Relaxed surfaces of HgCd7Te8 (F-43m)

Miller indices refer to the conventional cell with roughly a = 13.3 Å. A slab's termination, or an adsorbate's site, needn't be the most stable one. Unless it was free, the lattice is the bulk crystal's, which may come from another functional.

A (110) slab (21 Cd, 3 Hg and 24 Te atoms), relaxed in r2SCAN+rVV10 with the first 16 atoms held:
48
Lattice="9.2188 0 0 0 13.0373 0 0 0 25.9095" pbc="T T F"
Te 0 1.634 11.811
Te 4.609 1.63 11.806
Cd 2.307 3.259 11.803
Cd 6.912 3.259 11.803
Te 0 8.148 11.805
Te 4.609 8.153 11.799
Cd 2.302 9.778 11.808
Cd 6.916 9.778 11.808
Cd 4.609 0 14.11
Te 2.299 4.885 14.11
Te 6.92 4.885 14.11
Cd 0 6.522 14.11
Hg 4.609 6.519 14.11
Te 2.305 11.408 14.11
Te 6.914 11.408 14.11
Cd 0 13.034 14.11
Te 0 1.519 6.935
Te 4.609 1.478 6.982
Te 0 8.017 6.98
Te 4.609 8.021 6.984
Cd 2.314 2.8 7.779
Cd 6.905 2.8 7.779
Cd 2.303 9.322 7.794
Cd 6.916 9.322 7.794
Cd 4.609 0.068 9.411
Hg 0 0.152 9.367
Cd 0 6.605 9.402
Cd 4.609 6.6 9.402
Te 2.303 4.941 9.538
Te 6.916 4.941 9.538
Te 2.292 11.469 9.547
Te 6.926 11.469 9.547
Te 0 1.688 16.366
Te 4.609 1.691 16.37
Te 0 8.203 16.378
Te 4.609 8.213 16.38
Cd 2.303 3.346 16.52
Cd 6.916 3.346 16.52
Cd 2.301 9.865 16.509
Cd 6.918 9.865 16.509
Cd 0 6.055 18.132
Cd 4.609 6.056 18.12
Hg 0 12.566 18.121
Cd 4.609 12.585 18.12
Te 2.307 4.758 18.94
Te 6.911 4.758 18.94
Te 2.31 11.275 18.936
Te 6.909 11.275 18.936

A (100) slab (14 Cd, 2 Hg and 16 Te atoms), relaxed in r2SCAN+rVV10:
32
Lattice="9.2188 0 0 0 9.2188 0 0 0 27.4173" pbc="T T F"
Te 0.352 2.312 8.732
Cd 6.931 2.297 8.709
Cd 2.287 6.921 8.709
Te 8.867 6.906 8.732
Te 4.293 2.299 8.754
Te 4.926 6.92 8.754
Hg 0 0 10.407
Cd 4.609 0 10.44
Cd 0 4.609 10.416
Cd 4.609 4.609 10.424
Te 6.916 0.059 12.091
Te 6.918 4.541 12.074
Te 2.301 4.678 12.074
Te 2.303 9.159 12.091
Cd 2.302 2.315 13.606
Cd 6.917 6.904 13.606
Cd 6.924 2.307 13.812
Cd 2.294 6.911 13.812
Te 0.069 2.308 15.343
Te 4.55 2.306 15.327
Te 4.669 6.912 15.327
Te 9.15 6.91 15.343
Cd 0 0 16.993
Cd 4.609 0 16.977
Cd 0 4.609 17.001
Hg 4.609 4.609 17.01
Te 6.908 0.316 18.664
Cd 2.312 2.322 18.709
Te 6.922 4.258 18.685
Te 2.297 4.961 18.685
Cd 6.907 6.897 18.709
Te 2.31 8.903 18.664

A (110) slab (21 Cd, 3 Hg and 24 Te atoms), relaxed in r2SCAN+rVV10:
48
Lattice="9.2188 0 0 0 13.0373 0 0 0 28.213" pbc="T T F"
Te 0 1.522 7.019
Te 4.609 1.484 7.001
Cd 2.32 2.688 7.836
Cd 6.899 2.688 7.836
Te 2.303 11.3 9.203
Te 6.915 11.3 9.203
Cd 0 12.887 9.359
Cd 4.609 12.887 9.369
Te 2.324 4.994 9.464
Te 6.895 4.994 9.464
Cd 0 6.326 10.158
Hg 4.609 6.389 10.23
Te 0 1.678 11.667
Te 4.609 1.662 11.687
Cd 2.279 10.152 11.677
Cd 6.94 10.152 11.677
Cd 2.312 3.276 11.825
Cd 6.906 3.276 11.825
Te 0 8.4 11.904
Te 4.609 8.455 11.959
Cd 4.609 0.198 14.106
Hg 0 0.257 14.106
Te 2.3 4.972 14.106
Te 6.919 4.972 14.106
Cd 0 6.646 14.106
Cd 4.609 6.615 14.106
Te 2.298 11.595 14.106
Te 6.921 11.595 14.106
Te 0 8.4 16.309
Te 4.609 8.455 16.254
Cd 2.312 3.276 16.388
Cd 6.906 3.276 16.388
Te 0 1.678 16.546
Te 4.609 1.662 16.526
Cd 2.279 10.152 16.536
Cd 6.94 10.152 16.536
Hg 4.609 6.389 17.983
Cd 0 6.326 18.055
Te 2.324 4.994 18.749
Te 6.895 4.994 18.749
Cd 4.609 12.887 18.844
Cd 0 12.887 18.854
Te 2.303 11.3 19.01
Te 6.915 11.3 19.01
Cd 2.32 2.688 20.377
Cd 6.899 2.688 20.377
Te 0 1.522 21.194
Te 4.609 1.484 21.212

A (331) slab (28 Cd, 4 Hg and 32 Te atoms), relaxed in r2SCAN+rVV10 with the first 24 atoms held:
64
Lattice="9.2188 0 0 4.6094 20.0918 0 0 0 25.2256" pbc="T T F"
Te 4.609 9.523 10.562
Te 9.219 9.517 10.557
Te 6.914 19.563 10.557
Te 11.523 19.563 10.557
Cd 2.307 4.759 11.681
Cd 6.912 4.759 11.681
Cd 4.609 14.808 11.678
Hg 9.219 14.804 11.679
Te 9.219 3.175 12.046
Te 4.609 3.172 12.053
Te 6.908 13.214 12.054
Te 11.529 13.214 12.054
Cd 4.609 8.456 13.175
Cd 9.219 8.46 13.174
Cd 6.912 18.505 13.172
Cd 11.526 18.505 13.172
Te 2.304 6.874 13.548
Te 6.914 6.874 13.548
Te 4.609 16.919 13.548
Te 9.219 16.925 13.553
Cd 4.609 2.118 14.669
Hg 9.219 2.115 14.67
Cd 6.916 12.161 14.672
Cd 11.521 12.161 14.672
Te 4.609 1.678 7.346
Te 9.219 1.684 7.339
Te 6.914 11.738 7.343
Te 11.524 11.738 7.343
Cd 2.306 3.087 7.806
Cd 6.913 3.087 7.806
Cd 4.609 13.144 7.818
Cd 9.219 13.145 7.807
Te 9.219 15.74 8.796
Te 2.308 5.664 8.869
Te 6.911 5.664 8.869
Te 4.609 15.723 8.876
Cd 9.219 7.115 9.324
Hg 4.609 7.152 9.3
Cd 6.925 17.159 9.336
Cd 11.512 17.159 9.336
Cd 4.609 1.105 10.139
Cd 9.219 1.111 10.133
Cd 6.921 11.157 10.127
Cd 11.517 11.157 10.127
Te 4.609 10.567 14.948
Te 9.219 10.576 14.939
Te 2.313 0.516 14.952
Te 6.906 0.516 14.952
Cd 2.31 5.563 16.223
Cd 6.908 5.563 16.223
Cd 4.609 15.615 16.251
Cd 9.219 15.602 16.255
Te 4.609 4.039 16.637
Te 9.219 4.038 16.636
Te 6.912 14.084 16.634
Te 11.526 14.084 16.634
Hg 4.609 8.715 17.101
Cd 9.219 8.775 17.068
Cd 6.907 18.803 17.097
Cd 11.531 18.803 17.097
Te 2.287 7.695 18.115
Te 6.932 7.695 18.115
Te 4.609 17.746 18.135
Te 9.219 17.75 18.115

A (210) slab (28 Cd, 4 Hg and 32 Te atoms), relaxed in r2SCAN+rVV10 with the first 20 atoms held:
64
Lattice="13.0373 0 0 -6.5186 14.5761 0 0 0 26.0407" pbc="T T F"
Te -1.63 5.102 11.563
Te 4.885 5.1 11.557
Te -4.885 12.384 11.565
Te 1.63 12.39 11.563
Cd 3.259 2.914 12.295
Cd 9.778 2.917 12.289
Cd 0.003 10.203 12.292
Cd 6.515 10.203 12.292
Te 4.889 0.729 13.02
Te 11.403 0.731 13.026
Te 1.63 8.017 13.02
Te 8.153 8.023 13.018
Cd 0 5.83 13.749
Hg 6.519 5.83 13.749
Cd 3.259 13.115 13.748
Cd -3.259 13.122 13.751
Te 1.63 3.644 14.478
Te 8.153 3.638 14.48
Te -1.634 10.93 14.472
Te 4.889 10.932 14.478
Te 7.84 11.42 7.044
Te 4.44 4.21 7.159
Cd 4.019 1.831 8.334
Cd 7.346 9.101 8.271
Te 1.907 6.414 8.4
Te 8.421 6.572 8.416
Te 5.113 13.723 8.387
Te -1.38 13.898 8.413
Cd 6.289 4.894 9.047
Cd -3.495 12.158 9.026
Cd 9.717 0.844 9.147
Hg -0.002 8.157 9.146
Cd 0.558 4.531 9.918
Cd 3.809 11.81 9.908
Te 4.996 9.335 10.04
Te 1.695 2.034 10.075
Te 7.884 2.459 10.21
Te -1.889 9.754 10.214
Cd 6.433 0.009 10.765
Cd 3.237 7.25 10.818
Cd 9.71 7.307 10.762
Hg 6.441 14.481 10.818
Cd -3.334 8.787 15.25
Cd -0.069 1.524 15.273
Cd 6.442 1.494 15.25
Cd 3.187 8.81 15.265
Te 4.655 6.394 15.828
Te -5.112 13.684 15.82
Te -1.641 6.583 15.938
Te 1.625 13.876 15.934
Cd 10.311 4.022 16.197
Hg 0.538 11.295 16.2
Cd 3.234 0.599 17.026
Cd 3.031 4.167 17.001
Cd 6.487 7.897 17.006
Cd 6.294 11.463 17.003
Te 11.63 2.145 17.649
Te 5.143 2.304 17.627
Cd 0.613 6.933 17.649
Te 8.401 9.587 17.627
Te 1.851 9.429 17.652
Cd 3.876 14.224 17.654
Te 1.534 4.89 19.115
Te 4.78 12.166 19.109
